Relaxed structures: In0.3125Ga0.6875As/In0.25Al0.75As0.25P0.75 on In0.25Ga0.75As(001)

Each layer is strained to the substrate's lattice, and an alloy is one quasirandom cell.

Bulk In0.25Al0.75As0.25P0.75, strained in its (001) plane (12 Al, 4 As, 4 In and 12 P atoms), relaxed in r2SCAN+rVV10:
32
Lattice="8.1459 0 0 0 8.1459 0 0 0 10.9151" pbc="T T T"
Al 4.148 4.102 0.637
Al 8.077 4.1 0.62
In 4.076 8.11 0.643
In 8.144 8.11 0.616
As 2.027 4.172 1.934
P 6.127 4.089 2.049
P 2.023 8.048 2.11
As 6.126 0.002 2.23
In 1.995 2.039 3.462
Al 6.157 2.118 3.475
Al 6.158 6.041 3.46
Al 1.987 6.112 3.453
As 4.083 6.098 4.793
P 8.134 6.097 4.808
As 4.168 2.046 4.911
P 8.051 2.049 4.918
Al 4.093 4.107 6.217
Al 8.12 4.102 6.154
Al 4.105 8.11 6.226
Al 8.107 8.116 6.162
P 2.021 4.172 7.392
P 2.021 8.048 7.446
P 6.121 4.086 7.499
P 6.121 8.134 7.551
In 2.032 2.072 8.819
Al 6.114 2.064 8.822
Al 2.029 6.07 8.811
Al 6.114 6.084 8.817
P 4.085 6.006 10.098
P 8.133 6.004 10.095
P 4.176 2.131 10.208
P 8.042 2.133 10.203

A superlattice of the two layers (17 Al, 32 As, 15 Ga, 16 In and 16 P atoms), relaxed in r2SCAN:
96
Lattice="8.1459 0 0 0 8.1459 0 0 0 33.8332" pbc="T T T"
In 0.004 8.111 0.737
In 0.028 4.11 0.808
In 4.065 8.111 0.823
Ga 4.046 4.119 0.885
As 6.036 4.186 2.278
As 6.134 8.041 2.344
As 2.011 0.008 2.411
As 2.108 4.074 2.384
Ga 2.042 2.044 3.794
In 6.108 2.057 3.757
Ga 2.04 6.109 3.776
Ga 6.106 6.096 3.764
As 4.089 6.112 5.151
As 8.13 6.097 5.152
As 0.084 2.045 5.256
As 3.992 2.034 5.256
Ga 4.074 4.105 6.569
Ga 8.144 4.103 6.582
Ga 4.075 8.113 6.571
Ga 8.142 8.112 6.582
As 2.041 4.171 7.915
As 2.051 8.044 7.926
As 6.091 0 7.986
As 6.105 4.072 7.973
In 2.056 2.041 9.39
Ga 6.087 2.044 9.387
Ga 2.055 6.098 9.371
Ga 6.091 6.101 9.376
As 0.013 6.123 10.7
As 8.048 2.011 10.817
As 4.059 6.037 10.785
As 4.168 2.114 10.902
In 0.007 4.105 12.314
Ga 4.079 4.112 12.302
In 0.018 8.1 12.383
In 4.065 8.111 12.368
As 2.141 4.072 13.811
As 6.013 4.176 13.765
As 6.108 8.036 13.937
As 2.05 0.002 14.017
Ga 2.073 2.108 15.307
In 6.086 2.085 15.303
Ga 2.069 6.038 15.296
Ga 6.085 6.05 15.298
As 8.138 5.966 16.631
As 0.102 2.157 16.741
As 4.089 5.993 16.708
As 3.982 2.136 16.82
In 0.04 8.101 18.121
Al 4.117 4.099 18.248
Al 8.114 4.097 18.198
In 4.038 8.102 18.225
As 2.021 4.2 19.542
P 6.138 4.071 19.584
As 6.149 0.014 19.724
P 2.002 8.032 19.691
In 1.989 2.037 21.007
Al 6.165 2.107 21.004
Al 1.98 6.125 21.042
Al 6.166 6.05 20.966
As 4.102 6.103 22.314
P 8.114 6.099 22.343
As 4.173 2.045 22.427
P 8.045 2.048 22.447
Al 4.1 4.108 23.723
Al 8.113 4.102 23.666
Al 4.111 8.113 23.731
Al 8.1 8.118 23.673
P 2.019 4.174 24.883
P 2.021 8.049 24.929
P 6.122 4.085 24.999
P 6.12 8.138 25.043
In 2.026 2.068 26.298
Al 6.115 2.06 26.298
Al 2.024 6.078 26.285
Al 6.116 6.09 26.29
P 4.085 6.013 27.545
P 8.129 6.021 27.564
P 4.178 2.126 27.659
P 8.035 2.118 27.676
Al 4.151 4.104 28.971
Al 8.068 4.102 28.967
In 4.083 8.108 28.999
In 8.127 8.109 29.029
As 2.031 4.168 30.23
P 6.118 4.101 30.378
P 2.045 8.059 30.47
As 6.089 8.144 30.634
Al 2.007 6.087 31.745
In 2.023 2.073 31.784
Al 6.133 2.156 31.812
Al 6.135 6.012 31.828
P 0.029 6.076 33.048
As 4.037 5.986 33.144
P 8.054 2.07 33.164
As 4.166 2.167 33.27
